Relaxed structures: GaAs0.6875P0.3125/Al0.4375Ga0.5625As0.75P0.25 on In0.5625Ga0.4375P(001)

Each layer is strained to the substrate's lattice, and an alloy is one quasirandom cell.

Bulk Al0.4375Ga0.5625As0.75P0.25, strained in its (001) plane (7 Al, 12 As, 9 Ga and 4 P atoms), relaxed in r2SCAN+rVV10:
32
Lattice="8.0441 0 0 0 8.0441 0 0 0 11.0493" pbc="T T T"
Al 0.042 4.078 0.703
Al 3.981 4.072 0.694
Ga 0.001 7.985 0.671
Ga 4.021 7.993 0.654
P 2.019 4.05 2.056
As 6.027 4.045 2.054
As 2.022 8.024 2.064
As 6.023 8.021 2.064
Ga 6.03 2.014 3.434
Al 2.014 2.059 3.391
Ga 2.055 5.994 3.452
Ga 5.987 6.029 3.489
As 0.01 2.019 4.819
As 4.013 2.017 4.821
As 0.006 6.026 4.822
P 4.014 6.023 4.823
Al 0 4.031 6.227
Ga 4.023 4.073 6.192
Ga 0.006 8.035 6.212
Ga 4.016 7.989 6.175
As 2.017 4.045 7.614
As 6.026 4.04 7.61
As 2.02 8.021 7.608
As 6.024 8.025 7.605
Al 2.019 2.007 8.969
Al 6.024 2.013 8.985
Al 2.012 6.036 9.048
Ga 6.033 6.029 9.049
As 0.007 2.017 10.375
As 4.014 2.018 10.376
P 0.005 6.025 10.367
P 4.018 6.025 10.365

A superlattice of the two layers (10 Al, 36 As, 38 Ga and 12 P atoms), relaxed in r2SCAN:
96
Lattice="8.0441 0 0 0 8.0441 0 0 0 33.0382" pbc="T T T"
Ga 4.027 4.057 0.624
Ga 4.053 8.009 0.65
Ga 8.009 0 0.685
Ga 8.039 4.02 0.656
As 2.018 4.025 2.031
As 6.026 4.026 2.032
As 2.017 8.04 2.047
P 6.025 8.039 2.011
Ga 2.019 2.018 3.434
Ga 6.024 1.96 3.376
Ga 2.008 6.025 3.437
Ga 6.036 6.083 3.379
As 4.039 2.01 4.815
As 8.026 2.01 4.802
As 4.04 6.033 4.796
As 8.026 6.032 4.813
Ga 8.041 0.001 6.2
Ga 4.077 4.033 6.212
Ga 7.988 4.019 6.225
Ga 4.026 8.034 6.191
As 2.019 4.029 7.576
P 6.024 4.029 7.581
As 2.019 8.035 7.584
As 6.027 8.036 7.586
Ga 5.989 2.057 8.916
Ga 2.06 2.007 8.962
Ga 2.014 6.035 8.999
Ga 6.03 5.986 8.95
P 4.041 2.013 10.284
As 8.03 2.011 10.282
P 4.039 6.029 10.284
P 8.027 6.03 10.281
Ga 4.026 4.023 11.585
Ga 8.041 4.068 11.616
Ga 4.08 8.041 11.601
Ga 7.986 7.996 11.636
As 2.018 4.028 12.987
As 6.027 4.027 12.994
As 2.018 8.038 12.959
P 6.026 8.035 12.996
Ga 6.037 1.967 14.348
Ga 2.005 2 14.366
Ga 2.022 6.044 14.368
Ga 6.022 6.074 14.352
As 4.022 2.012 15.753
As 8.043 2.009 15.775
As 0 6.031 15.753
As 4.023 6.032 15.771
Ga 4.019 0.003 17.145
Al 0.037 4.033 17.181
Al 3.986 4.019 17.171
Ga 0.004 8.029 17.159
P 2.019 4.028 18.527
As 6.026 4.028 18.534
As 6.024 8.04 18.547
As 2.021 8.043 18.551
Ga 6.031 2.014 19.929
Al 2.013 2.061 19.887
Ga 2.057 5.992 19.911
Ga 5.985 6.031 19.95
As 0.01 2.021 21.307
As 4.013 2.017 21.307
As 0.007 6.023 21.283
P 4.013 6.023 21.288
Al 0 4.036 22.699
Ga 4.023 4.077 22.663
Ga 0.007 8.029 22.682
Ga 4.016 7.985 22.65
As 2.018 4.048 24.081
As 6.026 4.044 24.079
As 2.019 8.019 24.077
As 6.026 8.022 24.076
Al 2.019 2.009 25.431
Al 6.024 2.016 25.448
Al 2.013 6.036 25.512
Ga 6.032 6.028 25.519
As 0.009 2.022 26.834
As 4.013 2.021 26.835
P 0.008 6.023 26.827
P 4.015 6.024 26.828
Al 0.046 4.081 28.212
Al 3.977 4.073 28.202
Ga 0.002 7.985 28.169
Ga 4.02 7.993 28.16
As 6.026 4.049 29.55
P 2.019 4.056 29.573
As 2.018 8.024 29.563
As 6.025 8.02 29.558
Ga 6.033 2.015 30.917
Al 2.01 2.054 30.888
Ga 2.06 6.007 30.965
Ga 5.982 6.031 30.984
As 0.004 2.007 32.3
As 4.017 2.008 32.3
P 4.021 6.034 32.331
As 8.043 6.037 32.323
